Relaxed crystal structures

In4Sb3P (P-43m), relaxed in r2SCAN+rVV10:
{"group": "P-43m", "cell": {"a": 6.361}, "sites": [["In", "4e", 0.237, 0.237, 0.237], ["Sb", "3c", 0, 0.5, 0.5], ["P", "1a", 0, 0, 0]]}

In4Bi3P (P-43m), relaxed in r2SCAN+rVV10:
{"group": "P-43m", "cell": {"a": 6.501}, "sites": [["In", "4e", 0.2329, 0.2329, 0.2329], ["Bi", "3c", 0, 0.5, 0.5], ["P", "1a", 0, 0, 0]]}

Ga4As3P (P-43m), relaxed in r2SCAN+rVV10:
{"group": "P-43m", "cell": {"a": 5.593}, "sites": [["Ga", "4e", 0.2457, 0.2457, 0.2457], ["As", "3c", 0, 0.5, 0.5], ["P", "1a", 0, 0, 0]]}

Ga4Sb3P (P-43m), relaxed in r2SCAN+rVV10:
{"group": "P-43m", "cell": {"a": 5.937}, "sites": [["Ga", "4e", 0.2361, 0.2361, 0.2361], ["Sb", "3c", 0, 0.5, 0.5], ["P", "1a", 0, 0, 0]]}

Al4As3P (P-43m), relaxed in r2SCAN+rVV10:
{"group": "P-43m", "cell": {"a": 5.615}, "sites": [["Al", "4e", 0.2459, 0.2459, 0.2459], ["As", "3c", 0, 0.5, 0.5], ["P", "1a", 0, 0, 0]]}

Ge (Fd-3m), relaxed in r2SCAN+rVV10:
{"group": "Fd-3m", "origin": 1, "cell": {"a": 5.653}, "sites": [["Ge", "8a", 0, 0, 0]]}

Si (Fd-3m), relaxed in r2SCAN+rVV10:
{"group": "Fd-3m", "origin": 1, "cell": {"a": 5.436}, "sites": [["Si", "8a", 0, 0, 0]]}
